Relaxed structures from a DFT study of a Si dangling bond (backed by two Si and one O) near the interface of HfO2/SiO2 on Si(001)

They can include metastable forms and reference structures, such as a clean host or a free molecule. Learned potentials proposed many of the starting structures, and made any amorphous part.

A reaction's end (FH5Hf33O131Si122), relaxed in r2SCAN:
292
Lattice="10.8885 0 0 0 10.8885 0 1.0762 -0.3654 37.9438" pbc="T T T"
O 2.868 2.728 0.135
O 8.332 8.111 0.187
Si 9.475 9.267 0.243
Si 4.048 3.854 0.27
Si 1.605 1.732 0.405
Si 2.019 7.048 0.358
Si 4.12 9.387 0.401
Si 7.213 6.969 0.479
Si 7.526 1.797 0.55
Si 9.199 3.578 0.588
Si 0.258 8.148 1.524
Si 2.842 0.05 1.598
Si 5.691 2.781 1.637
Si 8.502 0.02 1.697
Si 3.046 5.463 1.703
Si 5.649 8.196 1.728
Si 0.117 2.766 1.841
Si 8.324 5.384 1.78
Si 4.289 1.377 2.959
Si 9.802 6.794 2.979
Si 1.547 9.529 2.983
Si 7.052 9.573 3.03
Si 6.945 4.102 3.144
Si 1.579 4.158 3.055
Si 4.36 6.803 3.113
Si 9.801 1.294 3.18
Si 5.648 0.027 4.369
Si 2.947 2.738 4.361
Si 8.367 2.705 4.427
Si 0.233 5.49 4.424
Si 2.93 8.188 4.372
Si 8.422 8.166 4.353
Si 5.663 5.467 4.52
Si 0.275 10.836 4.479
Si 4.305 9.542 5.75
Si 1.626 1.372 5.774
Si 7 1.361 5.77
Si 4.269 4.08 5.788
Si 9.754 4.091 5.761
Si 1.586 6.843 5.769
Si 7.077 6.837 5.791
Si 9.753 9.497 5.782
Si 2.972 0.018 7.147
Si 8.38 -0.005 7.103
Si 0.235 2.728 7.12
Si 5.656 2.729 7.125
Si 8.414 5.45 7.149
Si 2.929 5.47 7.124
Si 5.682 8.191 7.127
Si 0.224 8.157 7.15
Si 4.336 1.378 8.513
Si 9.737 1.36 8.464
Si 1.583 4.112 8.486
Si 7.021 4.082 8.484
Si 4.314 6.808 8.482
Si 9.764 6.807 8.527
Si 1.591 9.526 8.485
Si 7.047 9.546 8.498
Si 11.078 -0.024 9.816
Si 8.366 2.706 9.841
Si 2.98 2.781 9.832
Si 5.671 5.444 9.849
Si 2.971 8.181 9.848
Si 5.713 0.026 9.864
Si 11.117 5.442 9.877
Si 8.388 8.175 9.873
Si 1.588 1.369 11.064
Si 9.701 4.082 11.188
Si 1.606 6.82 11.21
Si 7.007 6.812 11.217
Si 4.374 9.536 11.195
Si 7.047 1.361 11.284
Si 4.348 4.104 11.267
Si 9.729 9.539 11.258
Si 2.989 0.08 12.41
Si 11.081 2.644 12.413
Si 2.994 5.515 12.592
Si 8.351 5.453 12.573
Si 5.699 8.18 12.63
Si 11.13 8.175 12.572
Si 8.352 -0.036 12.691
Si 5.706 2.732 12.667
Si 1.567 4.02 13.677
Si 1.686 9.6 13.757
Si 4.302 1.315 13.94
Si 9.811 1.327 13.921
Si 9.736 6.827 13.918
Si 4.272 6.917 14.048
Si 7.038 4.122 14.053
Si 7.027 9.482 14.153
Si 10.966 5.182 14.997
Si 2.643 2.519 15.072
Si 0.578 0.186 15.165
Si 8.774 2.972 15.196
Si 3.295 8.765 15.234
Si 5.114 10.39 15.237
Si 5.865 5.777 15.325
Si 8.262 7.853 15.467
O 1.586 1.392 15.611
O 9.906 4.101 15.657
O 7.076 6.779 15.778
F 0.996 5.912 16.094
O 3.052 3.351 16.404
O 8.257 2.181 16.528
O 11.225 10.253 16.569
H 5.386 -0.083 16.65
O 5.103 5.457 16.731
O 2.549 8.68 16.735
O 8.943 8.12 16.944
Si 1.302 9.378 17.552
O 6.493 3.567 17.772
Si 7.88 2.753 18
Si 2.599 3.39 17.96
O 10.042 5.935 17.987
O 1.079 3.977 18.112
Si 5.332 4.644 18.105
Si 9.806 7.521 18.198
O 11.249 8.261 18.239
O 2.707 1.895 18.548
O 9.232 3.518 18.499
O 3.847 4.21 18.628
H 5.052 9.145 18.605
Si 10.516 4.528 18.663
O 1.989 10.268 18.718
O 7.438 1.594 19.002
H 3.998 8.1 19.112
O 5.985 5.52 19.291
O 4.879 8.46 19.265
Si 2.096 0.786 19.538
O 9.014 7.768 19.615
O 0.604 1.325 19.899
O 6.71 10.159 19.976
O 10.72 4.787 20.232
Si 7.561 0.615 20.274
O 9.161 0.332 20.416
Si 6.365 5.176 20.828
O 2.966 0.595 20.875
Si 10.42 1.081 21.062
O 7.813 4.537 21.121
Si 9.155 8.016 21.219
Hf 5.914 8.812 21.198
O 5.252 4.142 21.436
O 6.311 6.654 21.513
O 10.31 8.985 21.618
O 7.109 1.265 21.671
O 3.241 5.771 21.673
Hf 9.71 4.498 21.846
O 10.053 2.454 21.915
O 4.131 8.239 22.012
O 7.78 8.565 21.986
O 9.292 6.605 22.071
O 1.529 7.711 22.148
O 2.815 3.152 22.169
Si 3.863 4.365 22.199
O 11.063 0.307 22.333
Si 2.978 7.176 22.42
O 5.359 10.303 22.537
Hf 3.136 1.036 22.808
Hf 0.666 9.248 23.134
O 11.287 4.849 23.156
Hf 7.54 6.654 23.316
O 2.552 9.97 23.3
Hf 6.553 0.852 23.524
O 4.884 1.975 23.58
O 1.582 1.826 23.761
O 6.455 5.012 23.823
O 3.822 4.597 23.857
O 8.846 4.874 23.944
Hf 10.424 1.551 23.966
O 8.402 1.989 24.018
O 3.3 7.178 24.083
O 5.857 7.6 24.087
Hf 4.439 9.183 24.094
Hf 1.825 3.839 24.189
Hf 10.404 6.045 24.741
O 11.44 7.835 24.664
O 10.613 10.604 24.728
O 8.696 7.455 24.783
O 6.21 10.141 24.867
O 3.705 0.354 25.048
Hf 7.494 3.61 25.01
Hf 5.023 5.914 25.003
O 10.977 3.085 25.265
O 6.561 1.667 25.537
O 1.348 5.485 25.491
Hf 4.524 2.205 25.72
O 2.701 3.023 25.914
O 5.576 4.009 25.936
Hf 2.139 7.321 26.014
O 3.693 8.782 26.009
O 6.681 6.266 26.343
O 3.741 6.022 26.523
O 8.584 9.769 26.518
O 9.753 5.996 26.612
Hf 6.8 -0.242 26.738
O 1.436 0.777 26.841
Hf 8.273 7.586 26.781
Hf 10.503 10.42 26.786
O 7.978 3.752 26.908
O 1.26 9.121 26.867
Hf 3.005 10.475 26.888
O 9.908 1.452 27.029
Hf 0.924 2.718 27.162
O 4.674 0.888 27.349
O 6.47 8.822 27.551
Hf 6.494 4.911 27.902
O 9.955 7.944 28.018
O 1.933 6.911 28.082
O 7.248 1.127 28.182
O 10.369 3.912 28.204
O 2.219 3.798 28.329
Hf 8.858 2.49 28.372
O 4.887 3.665 28.462
Hf 3.363 5.476 28.501
O 8.004 6.169 28.563
Hf 9.934 5.855 28.75
O 5.209 6.389 28.858
O 2.758 9.723 28.855
O 10.601 10.335 28.871
Hf 11.706 8.513 28.972
Hf 5.581 1.869 29.202
O 0.912 1.866 29.348
O 7.283 3.461 29.405
Hf 5.75 8.333 29.384
O 5.39 10.488 29.664
O 3.71 1.505 29.898
O 11.048 6.939 30.114
Hf 2.344 2.97 30.203
O 9.262 1.875 30.27
O 2.891 5.112 30.39
O 7.367 8.215 30.364
Hf 3.58 10.36 30.514
Hf 10.884 0.49 30.58
O 9.523 4.66 30.744
O 4.386 8.47 30.885
O 0.916 9.362 30.88
O 5.839 2.492 31.238
Hf 7.914 3.239 31.391
O 1.929 0.857 31.607
O 1.043 3.685 31.658
Si 7.698 8.406 31.933
Si 10.564 4.501 31.96
O 3.492 3.378 32.074
O 7.059 4.923 32.075
Hf 11.152 7.866 32.129
O 9.159 7.845 32.198
O 9.87 0.088 32.275
O 2.381 7.209 32.257
O 7.448 9.952 32.316
Si 4.82 2.592 32.511
Hf 2.501 5.181 32.46
O 7.8 1.707 32.633
O 11.222 5.814 32.622
O 6.489 7.587 32.75
O 3.193 9.834 32.698
Si 8.398 0.245 32.92
O 4.245 1.113 32.891
O 4.713 5.941 32.946
Hf 4.043 7.951 32.949
Si 2.732 0.472 32.992
O 9.751 3.59 33.069
Si 6.363 5.936 33.088
O 5.434 3.308 33.844
O 11.189 8.715 33.923
O 1.913 0.775 34.316
O 2.425 5.197 34.425
O 8.257 0.063 34.546
O 7.177 5.836 34.502
Si 9.973 3.437 34.726
O 3.405 7.619 34.812
O 11.499 2.881 35.071
O 9.25 7.466 35.239
O 3.479 2.537 35.331
O 8.779 2.51 35.262
O 9.629 4.912 35.282
Si 1.948 1.955 35.438
Si 5.106 2.792 35.37
Si 2.433 6.455 35.436
Si 10.748 8.136 35.353
O 6.191 1.565 35.525
Si 8.476 6.059 35.465
Si 7.805 1.239 35.555
O 11.815 6.982 35.734
O 5.438 3.804 36.61
O 10.801 9.226 36.592
O 1.86 1.267 36.907
O 2.868 5.888 36.901
O 7.858 5.995 36.968
O 8.154 0.776 37.056
H 5.847 9.594 37.136
H 10.767 3.641 37.207
O 4.115 7.885 37.87

A reaction's end (FH5Hf33O131Si122), relaxed in r2SCAN:
292
Lattice="10.8885 0 0 0 10.8885 0 1.0762 -0.3654 37.9438" pbc="T T T"
O 2.858 2.714 0.127
O 8.321 8.097 0.182
Si 9.463 9.255 0.248
Si 4.036 3.841 0.273
Si 1.593 1.72 0.401
Si 2.005 7.033 0.359
Si 4.105 9.371 0.4
Si 7.201 6.957 0.48
Si 7.512 1.784 0.55
Si 9.183 3.562 0.587
Si 0.244 8.131 1.525
Si 2.826 0.035 1.594
Si 5.676 2.764 1.637
Si 8.484 0.004 1.697
Si 3.029 5.447 1.703
Si 5.633 8.179 1.726
Si 0.102 2.747 1.837
Si 8.308 5.367 1.779
Si 4.272 1.359 2.957
Si 9.786 6.776 2.978
Si 1.532 9.513 2.982
Si 7.036 9.555 3.029
Si 1.563 4.139 3.051
Si 6.929 4.085 3.143
Si 4.344 6.786 3.112
Si 9.785 1.276 3.178
Si 5.63 0.007 4.365
Si 2.929 2.719 4.358
Si 8.35 2.685 4.425
Si 0.215 5.467 4.419
Si 8.404 8.146 4.35
Si 2.913 8.169 4.371
Si 5.645 5.447 4.519
Si 0.257 10.816 4.478
Si 4.287 9.523 5.747
Si 6.981 1.339 5.766
Si 1.608 1.352 5.771
Si 4.25 4.06 5.786
Si 9.736 4.069 5.757
Si 1.568 6.819 5.762
Si 7.059 6.816 5.788
Si 9.734 9.474 5.779
Si 2.953 -0.003 7.142
Si 8.358 -0.03 7.1
Si 0.215 2.706 7.117
Si 5.633 2.705 7.12
Si 2.908 5.45 7.122
Si 8.394 5.426 7.144
Si 0.203 8.127 7.142
Si 5.662 8.17 7.123
Si 9.718 1.332 8.457
Si 4.315 1.356 8.514
Si 1.561 4.091 8.482
Si 6.999 4.056 8.474
Si 4.293 6.79 8.478
Si 9.742 6.78 8.525
Si 1.573 9.495 8.469
Si 7.025 9.522 8.499
Si 11.057 -0.068 9.796
Si 8.341 2.675 9.829
Si 2.954 2.759 9.829
Si 5.651 5.421 9.837
Si 2.952 8.165 9.845
Si 5.689 0 9.867
Si 11.096 5.418 9.878
Si 8.365 8.146 9.871
Si 1.568 1.318 11.039
Si 9.672 4.048 11.175
Si 1.578 6.813 11.203
Si 6.98 6.784 11.215
Si 4.345 9.52 11.208
Si 7.029 1.333 11.281
Si 4.327 4.088 11.256
Si 9.715 9.501 11.253
Si 2.957 0.065 12.43
Si 11.032 2.565 12.37
Si 8.329 5.423 12.565
Si 2.976 5.514 12.575
Si 5.675 8.154 12.631
Si 11.112 8.154 12.588
Si 8.334 -0.079 12.682
Si 5.683 2.712 12.652
Si 1.551 3.949 13.562
Si 1.667 9.591 13.795
Si 4.296 1.306 13.942
Si 9.784 1.273 13.928
Si 9.716 6.771 13.928
Si 7.01 4.096 14.038
Si 4.24 6.917 14.067
Si 7.017 9.443 14.149
Si 10.947 5.049 14.905
Si 2.629 2.537 15.04
Si 0.57 0.19 15.216
Si 8.727 2.918 15.18
Si 5.136 10.4 15.244
Si 5.837 5.748 15.316
Si 3.305 8.806 15.279
Si 8.242 7.808 15.488
O 1.568 1.431 15.583
O 9.893 4.013 15.633
F 11.304 7.963 15.701
O 7.045 6.739 15.789
H 0.863 7.091 15.927
O 1.112 5.758 16.019
H 1.97 5.327 16.138
O 2.942 3.444 16.375
O 8.205 2.167 16.534
H 5.431 -0.05 16.638
O 5.069 5.402 16.72
O 11.258 10.381 16.685
O 2.595 8.756 16.793
O 8.867 8.104 16.987
Si 1.304 9.395 17.598
O 6.49 3.571 17.844
Si 7.87 2.738 18.012
Si 2.575 3.364 17.963
O 10.059 5.95 17.98
Si 5.312 4.641 18.12
O 1.07 3.966 18.157
Si 9.789 7.538 18.212
O 11.214 8.304 18.301
O 2.69 1.853 18.491
O 9.223 3.516 18.496
O 3.836 4.164 18.631
Si 10.5 4.536 18.664
O 1.972 10.24 18.813
O 7.438 1.557 19
O 5.935 5.565 19.294
Si 2.096 0.783 19.544
O 8.995 7.747 19.646
O 0.612 1.352 19.913
O 6.692 10.103 19.989
O 10.697 4.804 20.235
Si 7.558 0.576 20.266
O 9.162 0.306 20.412
Si 6.376 5.207 20.815
O 2.987 0.665 20.881
Si 10.415 1.078 21.053
O 7.82 4.553 21.093
Si 9.191 8.013 21.235
Hf 5.999 8.834 21.311
O 5.273 4.178 21.449
O 6.373 6.687 21.504
O 10.348 8.988 21.604
O 7.115 1.221 21.67
O 3.252 5.792 21.664
Hf 9.706 4.494 21.845
O 10.035 2.45 21.907
O 4.147 8.265 21.888
O 9.318 6.608 22.098
O 1.547 7.732 22.145
O 7.848 8.591 22.064
O 2.836 3.182 22.187
Si 3.88 4.399 22.204
O 11.059 0.314 22.332
Si 3.01 7.219 22.37
O 5.398 10.306 22.58
Hf 3.151 1.073 22.804
Hf 0.691 9.265 23.124
O 11.286 4.845 23.155
Hf 7.572 6.666 23.337
O 2.585 9.99 23.284
Hf 6.581 0.874 23.549
O 4.907 1.99 23.592
O 1.587 1.842 23.748
O 6.463 5.036 23.822
O 3.832 4.637 23.86
Hf 10.433 1.568 23.958
O 8.407 2.014 24.017
O 8.852 4.891 23.957
O 3.338 7.24 24.046
O 5.873 7.642 24.045
Hf 4.434 9.222 24.124
Hf 1.839 3.858 24.183
Hf 10.422 6.063 24.736
O 11.457 7.856 24.659
O 10.627 10.627 24.73
O 8.72 7.477 24.794
O 6.217 10.17 24.897
Hf 7.498 3.634 25.017
Hf 5.035 5.952 24.99
O 3.715 0.365 25.06
O 10.992 3.098 25.264
O 1.371 5.508 25.474
O 6.578 1.694 25.557
Hf 4.54 2.224 25.733
O 2.714 3.036 25.905
O 5.583 4.037 25.933
Hf 2.15 7.343 26.009
O 3.711 8.798 26.029
O 6.694 6.292 26.329
O 3.752 6.048 26.509
O 8.598 9.789 26.527
O 9.781 6.015 26.611
Hf 6.813 -0.227 26.763
O 1.449 0.795 26.845
Hf 8.29 7.606 26.789
Hf 10.516 10.442 26.786
O 7.99 3.777 26.911
O 1.273 9.14 26.869
Hf 3.015 10.495 26.906
O 9.918 1.472 27.034
Hf 0.931 2.734 27.159
O 4.686 0.905 27.357
O 6.489 8.832 27.56
Hf 6.501 4.931 27.895
O 9.964 7.961 28.026
O 1.939 6.925 28.072
O 7.261 1.147 28.198
O 10.382 3.93 28.205
O 2.231 3.81 28.32
Hf 8.869 2.512 28.379
O 4.897 3.677 28.449
Hf 3.368 5.49 28.491
O 8.014 6.187 28.553
Hf 9.946 5.87 28.752
O 5.214 6.402 28.849
O 2.764 9.739 28.866
O 10.613 10.351 28.87
Hf 0.825 8.528 28.976
Hf 5.591 1.893 29.206
O 0.918 1.882 29.345
O 7.289 3.484 29.406
Hf 5.755 8.341 29.389
O 5.402 10.497 29.661
O 3.72 1.52 29.897
O 11.063 6.949 30.113
Hf 2.35 2.984 30.198
O 9.272 1.896 30.273
O 2.9 5.126 30.379
O 7.37 8.211 30.368
Hf 3.598 10.376 30.521
Hf 10.891 0.504 30.582
O 9.527 4.678 30.741
O 4.394 8.483 30.888
O 0.91 9.374 30.883
O 5.842 2.512 31.238
Hf 7.92 3.255 31.395
O 1.934 0.868 31.601
O 1.046 3.701 31.649
Si 7.7 8.412 31.936
Si 10.567 4.515 31.957
O 3.493 3.39 32.068
O 7.061 4.938 32.071
Hf 11.154 7.878 32.135
O 9.162 7.852 32.199
O 9.871 0.1 32.27
O 2.384 7.223 32.256
O 7.45 9.961 32.303
Si 4.82 2.606 32.511
Hf 2.505 5.195 32.455
O 7.799 1.715 32.625
O 11.225 5.825 32.622
O 3.197 9.845 32.697
O 6.491 7.599 32.757
Si 8.398 0.253 32.914
O 4.247 1.122 32.879
O 4.713 5.952 32.94
Si 2.733 0.482 32.989
Hf 4.044 7.961 32.957
O 9.75 3.598 33.06
Si 6.362 5.946 33.089
O 5.431 3.318 33.845
O 11.184 8.724 33.928
O 1.909 0.781 34.309
O 2.426 5.2 34.416
O 8.253 0.067 34.537
O 7.172 5.838 34.502
Si 9.97 3.44 34.721
O 3.402 7.619 34.814
O 11.495 2.885 35.063
O 9.244 7.466 35.235
O 3.474 2.538 35.323
O 8.775 2.511 35.25
O 9.626 4.914 35.275
Si 1.943 1.957 35.436
Si 5.102 2.795 35.37
Si 2.429 6.453 35.435
Si 10.741 8.137 35.355
O 6.186 1.566 35.514
Si 8.472 6.059 35.465
Si 7.8 1.24 35.55
O 11.81 6.979 35.724
O 5.431 3.8 36.614
O 10.795 9.219 36.597
O 1.852 1.263 36.898
O 2.856 5.878 36.897
O 8.148 0.773 37.048
O 7.851 5.987 36.965
H 5.831 9.577 37.133
H 10.746 3.621 37.203
O 4.1 7.87 37.868

A reaction's end (FH5Hf33O131Si122), relaxed in r2SCAN:
292
Lattice="10.8885 0 0 0 10.8885 0 1.0762 -0.3654 37.9438" pbc="T T T"
O 2.86 2.717 0.126
O 8.324 8.099 0.181
Si 9.465 9.257 0.246
Si 4.038 3.844 0.27
Si 1.596 1.722 0.398
Si 2.007 7.035 0.356
Si 4.109 9.373 0.394
Si 7.515 1.786 0.547
Si 7.204 6.959 0.478
Si 9.187 3.564 0.583
Si 0.247 8.134 1.521
Si 2.831 0.037 1.589
Si 5.679 2.767 1.632
Si 8.487 0.007 1.693
Si 3.032 5.45 1.7
Si 5.637 8.182 1.723
Si 0.105 2.749 1.833
Si 8.312 5.369 1.775
Si 4.277 1.361 2.951
Si 1.566 4.141 3.047
Si 9.79 6.777 2.973
Si 1.536 9.515 2.976
Si 7.039 9.558 3.024
Si 6.932 4.087 3.139
Si 4.347 6.789 3.108
Si 9.788 1.278 3.173
Si 8.408 8.148 4.344
Si 5.633 0.009 4.359
Si 2.933 2.721 4.351
Si 8.352 2.687 4.42
Si 0.218 5.469 4.415
Si 2.916 8.172 4.365
Si 5.649 5.45 4.513
Si 0.261 10.818 4.472
Si 4.292 9.526 5.74
Si 6.984 1.341 5.76
Si 1.612 1.355 5.764
Si 4.254 4.062 5.78
Si 9.739 4.071 5.751
Si 1.572 6.822 5.756
Si 7.063 6.818 5.782
Si 9.739 9.476 5.772
Si 2.957 0 7.135
Si 8.364 -0.028 7.092
Si 0.218 2.708 7.11
Si 5.638 2.708 7.115
Si 8.397 5.427 7.138
Si 2.912 5.452 7.114
Si 0.206 8.128 7.136
Si 5.667 8.173 7.115
Si 9.723 1.333 8.45
Si 4.317 1.361 8.506
Si 1.562 4.096 8.473
Si 7.004 4.058 8.47
Si 4.299 6.79 8.469
Si 9.745 6.78 8.518
Si 1.578 9.496 8.46
Si 7.031 9.523 8.489
Si 11.062 -0.068 9.787
Si 8.35 2.679 9.823
Si 2.955 2.767 9.819
Si 5.656 5.426 9.831
Si 2.957 8.164 9.834
Si 5.695 0.004 9.852
Si 11.098 5.42 9.872
Si 8.366 8.143 9.864
Si 1.567 1.327 11.025
Si 4.324 4.099 11.247
Si 9.679 4.051 11.175
Si 1.584 6.813 11.195
Si 6.986 6.782 11.215
Si 4.36 9.513 11.189
Si 9.715 9.502 11.241
Si 7.031 1.337 11.268
Si 2.986 0.082 12.389
Si 11.043 2.573 12.372
Si 5.683 2.722 12.63
Si 8.339 5.427 12.568
Si 2.977 5.523 12.578
Si 5.678 8.154 12.63
Si 11.115 8.156 12.576
Si 8.333 -0.082 12.663
Si 1.574 3.945 13.572
Si 1.687 9.64 13.758
Si 4.305 1.313 13.918
Si 9.772 1.271 13.908
Si 6.993 4.101 14.027
Si 9.735 6.763 13.953
Si 4.235 6.931 14.073
Si 7.032 9.441 14.14
Si 10.928 4.991 14.904
Si 2.652 2.528 15.048
H 1.064 7.809 15.025
Si 0.557 0.204 15.197
Si 8.681 2.888 15.165
Si 5.167 10.428 15.223
Si 5.829 5.756 15.317
Si 3.334 8.853 15.278
Si 8.251 7.807 15.492
O 1.559 1.437 15.561
O 9.851 3.977 15.606
O 7.047 6.743 15.771
O 11.334 7.831 15.769
F 1.065 5.445 16.082
H 0.739 7.076 16.303
O 3.038 3.349 16.395
O 8.174 2.149 16.53
H 5.449 -0.016 16.617
O 5.08 5.423 16.726
O 11.236 10.394 16.662
O 2.624 8.841 16.79
O 8.859 8.094 17
Si 1.291 9.424 17.583
O 6.481 3.577 17.841
Si 7.861 2.746 18.006
Si 2.594 3.37 17.957
O 10.112 5.965 17.974
Si 5.308 4.655 18.121
O 1.074 3.934 18.164
Si 9.789 7.544 18.227
O 11.206 8.332 18.303
O 2.712 1.873 18.535
O 9.217 3.536 18.463
O 3.832 4.196 18.639
Si 10.514 4.529 18.655
O 1.94 10.269 18.808
O 7.441 1.574 19.012
O 5.945 5.572 19.295
Si 2.089 0.799 19.557
O 8.994 7.735 19.656
O 0.607 1.374 19.93
O 6.692 10.111 19.992
O 10.687 4.796 20.229
Si 7.557 0.585 20.271
O 9.16 0.311 20.416
Si 6.376 5.212 20.817
O 2.972 0.648 20.898
Si 10.41 1.085 21.063
O 7.819 4.558 21.101
Si 9.19 8.014 21.246
Hf 5.998 8.839 21.313
O 5.271 4.183 21.449
O 6.372 6.691 21.509
O 10.349 8.99 21.602
O 7.114 1.225 21.678
O 3.248 5.793 21.668
Hf 9.706 4.497 21.847
O 10.026 2.454 21.921
O 4.147 8.266 21.892
O 9.32 6.611 22.108
O 1.545 7.735 22.148
O 7.846 8.595 22.068
O 2.836 3.182 22.191
Si 3.878 4.401 22.205
O 11.05 0.316 22.341
Si 3.008 7.221 22.373
O 5.397 10.307 22.584
Hf 3.148 1.073 22.814
Hf 0.689 9.268 23.128
O 11.285 4.849 23.156
Hf 7.569 6.665 23.342
O 2.582 9.989 23.295
Hf 6.578 0.875 23.555
O 4.906 1.993 23.598
O 1.582 1.845 23.752
O 6.46 5.036 23.825
O 3.83 4.639 23.861
Hf 10.428 1.569 23.967
O 8.403 2.013 24.026
O 8.85 4.891 23.963
O 3.336 7.241 24.049
O 5.871 7.642 24.051
Hf 4.432 9.222 24.127
Hf 1.837 3.86 24.184
Hf 10.419 6.064 24.738
O 11.454 7.858 24.661
O 10.624 10.627 24.735
O 8.717 7.479 24.797
O 6.214 10.171 24.902
Hf 7.496 3.635 25.021
Hf 5.032 5.952 24.992
O 3.713 0.368 25.063
O 10.989 3.104 25.267
O 1.369 5.511 25.476
O 6.575 1.694 25.564
Hf 4.538 2.226 25.738
O 2.711 3.038 25.907
O 5.58 4.039 25.937
Hf 2.147 7.345 26.01
O 3.709 8.8 26.032
O 6.692 6.292 26.331
O 3.749 6.05 26.512
O 8.594 9.791 26.53
O 9.779 6.017 26.614
Hf 6.809 -0.226 26.767
O 1.447 0.798 26.848
Hf 8.287 7.607 26.791
Hf 10.513 10.442 26.79
O 7.988 3.778 26.914
O 1.27 9.142 26.87
Hf 3.012 10.497 26.907
O 9.915 1.474 27.035
Hf 0.929 2.736 27.16
O 4.684 0.906 27.361
O 6.486 8.832 27.561
Hf 6.499 4.933 27.897
O 9.962 7.964 28.028
O 1.936 6.927 28.073
O 7.26 1.148 28.202
O 10.381 3.932 28.207
O 2.23 3.812 28.322
Hf 8.868 2.514 28.381
O 4.895 3.678 28.451
Hf 3.365 5.493 28.493
O 8.012 6.189 28.555
Hf 9.944 5.872 28.753
O 5.212 6.402 28.851
O 2.761 9.74 28.867
O 10.611 10.353 28.873
Hf 0.823 8.53 28.977
Hf 5.589 1.894 29.208
O 0.917 1.884 29.347
O 7.288 3.485 29.408
Hf 5.754 8.342 29.39
O 5.4 10.497 29.663
O 3.719 1.521 29.899
O 11.061 6.951 30.114
Hf 2.349 2.985 30.199
O 9.271 1.898 30.276
O 2.899 5.128 30.381
O 7.369 8.212 30.369
Hf 3.596 10.377 30.521
Hf 10.89 0.506 30.584
O 9.525 4.68 30.741
O 4.392 8.483 30.889
O 0.91 9.376 30.885
O 5.841 2.513 31.239
Hf 7.919 3.257 31.395
O 1.933 0.87 31.603
O 1.045 3.702 31.65
Si 7.699 8.414 31.937
Si 10.566 4.516 31.957
O 3.492 3.392 32.069
O 7.06 4.94 32.071
Hf 11.153 7.879 32.134
O 9.16 7.854 32.201
O 9.87 0.102 32.272
O 2.382 7.224 32.257
O 7.449 9.963 32.304
Si 4.819 2.608 32.511
Hf 2.503 5.196 32.455
O 7.798 1.717 32.628
O 11.223 5.826 32.623
O 3.197 9.847 32.698
O 6.489 7.601 32.758
Si 8.396 0.255 32.914
O 4.247 1.125 32.882
O 4.712 5.954 32.941
Si 2.733 0.484 32.99
Hf 4.043 7.963 32.956
O 9.749 3.6 33.06
Si 6.361 5.948 33.089
O 5.431 3.321 33.844
O 11.185 8.726 33.927
O 1.909 0.783 34.31
O 2.425 5.201 34.416
O 8.251 0.068 34.537
O 7.172 5.84 34.502
Si 9.97 3.442 34.721
O 3.401 7.621 34.814
O 11.495 2.888 35.062
O 9.244 7.468 35.235
O 3.474 2.542 35.323
O 8.775 2.513 35.251
O 9.625 4.916 35.275
Si 1.943 1.961 35.434
Si 5.102 2.798 35.369
Si 2.428 6.454 35.434
Si 10.742 8.139 35.354
Si 7.799 1.242 35.549
O 6.186 1.569 35.515
Si 8.472 6.061 35.463
O 11.809 6.981 35.726
O 5.432 3.804 36.611
O 10.795 9.223 36.595
O 1.852 1.266 36.897
O 2.856 5.878 36.895
O 8.148 0.774 37.046
O 7.851 5.989 36.964
H 5.836 9.577 37.128
H 10.75 3.625 37.2
O 4.104 7.87 37.864
